Relaxed structures: P63/mmc Mg(0001) on P-6m2 TaN(10-11)

8 cells of Mg(0001) on 6 of TaN(10-11), with [1-540] along [11-2-3]; the film is strained by +0.7% and −1.9% in the plane and +0.4% along its normal. The learned potential PET-MAD placed the film on the substrate, for up to three pairs of terminations. DFT then relaxed up to 6 Å on each side of the interface, with the rest of the substrate held and the rest of the film rigid, and the same atoms of each slab alone.

The interface (Mg40N42Ta42), relaxed in r2SCAN+rVV10:
124
Lattice="-2.9305 7.6785 0 -7.3263 -3.8392 0 0 0 38.4" pbc="T T F"
N -7.327 -0.853 6.94
N -4.396 -0.853 6.94
N -8.792 2.987 6.94
N -5.862 2.987 6.94
N -2.931 2.987 6.94
N -4.396 6.826 6.94
Ta -5.856 -2.346 7.186
Ta -7.321 1.493 7.186
Ta -4.391 1.493 7.186
Ta -1.46 1.493 7.186
Ta -5.856 5.332 7.186
Ta -2.926 5.332 7.186
N -7.326 -2.926 8.765
N -8.791 0.914 8.765
N -5.861 0.914 8.765
N -2.93 0.914 8.765
N -7.326 4.753 8.765
N -4.395 4.753 8.765
Ta -7.325 -0.731 9.064
Ta -4.394 -0.731 9.064
Ta -1.464 -0.731 9.064
Ta -8.79 3.109 9.064
Ta -5.86 3.108 9.064
Ta -2.929 3.109 9.064
N -5.861 -1.25 10.685
N -2.93 -1.25 10.685
N -7.326 2.589 10.685
N -4.396 2.589 10.685
N -1.465 2.589 10.685
N -2.93 6.428 10.685
Ta -7.325 -2.877 10.972
Ta -8.791 0.962 10.972
Ta -5.86 0.962 10.972
Ta -2.93 0.962 10.972
Ta -7.325 4.801 10.972
Ta -4.395 4.801 10.972
N -7.326 0.446 12.556
N -4.396 0.446 12.556
N -1.465 0.446 12.556
N -8.791 4.285 12.556
N -5.861 4.285 12.556
N -2.93 4.285 12.556
Ta -5.861 -1.194 12.873
Ta -2.93 -1.194 12.873
Ta -7.326 2.646 12.873
Ta -4.396 2.646 12.873
Ta -1.465 2.645 12.873
Ta -2.93 6.485 12.873
N -7.326 -1.711 14.455
N -4.394 -1.713 14.457
N -8.791 2.127 14.47
N -5.862 2.129 14.464
N -2.931 2.13 14.459
N -4.394 5.965 14.467
Ta -7.328 0.494 14.777
Ta -4.397 0.49 14.772
Ta -1.465 0.484 14.773
Ta -8.79 4.323 14.774
Ta -5.858 4.328 14.777
Ta -2.93 4.333 14.781
N -5.864 -0.018 16.364
N -2.93 -0.024 16.367
N -7.327 3.819 16.372
N -4.395 3.822 16.377
N -1.467 3.825 16.376
N -2.929 7.654 16.373
Ta -7.329 -1.675 16.667
Ta -4.391 -1.665 16.677
Ta -8.789 2.176 16.725
Ta -5.864 2.168 16.702
Ta -2.936 2.16 16.681
Ta -4.389 6.017 16.713
N -5.867 -2.141 18.143
N -1.472 1.681 18.144
N -7.309 1.705 18.236
N -4.396 1.685 18.172
N -5.861 5.547 18.185
N -2.917 5.548 18.259
Ta -7.34 -3.757 18.609
Ta -8.777 -0.034 18.579
Ta -5.868 -0.026 18.586
Ta -2.957 0.022 18.614
Ta -4.393 3.847 18.577
Ta -7.326 3.917 18.579
Mg -2.651 5.477 20.73
Mg -6.7 2.008 20.772
Mg -3.376 2.535 21.038
Mg -5.689 4.895 21.087
Mg -7.595 -0.868 21.168
Mg -4.566 -0.363 21.254
Mg -1.529 0.098 21.298
Mg -8.717 4.347 21.258
Mg -8.122 0.986 23.616
Mg -4.99 1.46 23.692
Mg -3.887 4.327 23.677
Mg -6.052 -1.456 23.778
Mg -2.953 -0.985 23.796
Mg -1.849 1.927 23.756
Mg -6.991 3.816 23.765
Mg -2.784 7.175 23.798
Mg -7.754 -0.834 26.318
Mg -4.64 -0.354 26.318
Mg -1.527 0.126 26.318
Mg -6.655 2.045 26.318
Mg -3.541 2.525 26.318
Mg -8.67 4.445 26.318
Mg -5.556 4.925 26.318
Mg -2.442 5.404 26.318
Mg -6.072 -1.452 28.922
Mg -2.958 -0.972 28.922
Mg -8.086 0.947 28.922
Mg -4.973 1.427 28.922
Mg -1.859 1.907 28.922
Mg -6.987 3.827 28.922
Mg -3.874 4.307 28.922
Mg -2.775 7.186 28.922
Mg -7.753 -0.835 31.547
Mg -4.64 -0.355 31.547
Mg -1.526 0.125 31.547
Mg -6.655 2.045 31.547
Mg -3.541 2.525 31.547
Mg -8.669 4.444 31.547
Mg -5.556 4.924 31.547
Mg -2.442 5.404 31.547

The strained slab of P63/mmc Mg(0001) alone (Mg40), relaxed in r2SCAN+rVV10:
40
Lattice="-2.9305 7.6785 0 -7.3263 -3.8392 0 0 0 24" pbc="T T F"
Mg -7.784 -0.832 6.718
Mg -4.67 -0.352 6.718
Mg -1.557 0.128 6.718
Mg -6.685 2.047 6.72
Mg -3.571 2.527 6.718
Mg -8.699 4.447 6.718
Mg -5.586 4.927 6.718
Mg -2.472 5.407 6.718
Mg -6.088 -1.446 9.409
Mg -2.974 -0.966 9.409
Mg -8.103 0.954 9.409
Mg -4.989 1.433 9.41
Mg -1.875 1.913 9.41
Mg -7.004 3.833 9.41
Mg -3.89 4.313 9.41
Mg -2.791 7.192 9.409
Mg -7.777 -0.833 11.998
Mg -4.664 -0.353 11.998
Mg -1.55 0.127 11.998
Mg -6.678 2.047 11.998
Mg -3.565 2.526 11.998
Mg -8.693 4.446 11.998
Mg -5.58 4.926 11.998
Mg -2.466 5.406 11.998
Mg -6.095 -1.451 14.602
Mg -2.982 -0.971 14.602
Mg -8.11 0.949 14.602
Mg -4.996 1.429 14.602
Mg -1.883 1.909 14.602
Mg -7.011 3.828 14.602
Mg -3.897 4.308 14.602
Mg -2.798 7.188 14.602
Mg -7.777 -0.833 17.226
Mg -4.663 -0.353 17.226
Mg -1.55 0.127 17.226
Mg -6.678 2.046 17.226
Mg -3.564 2.526 17.226
Mg -8.693 4.446 17.226
Mg -5.579 4.926 17.226
Mg -2.465 5.406 17.226
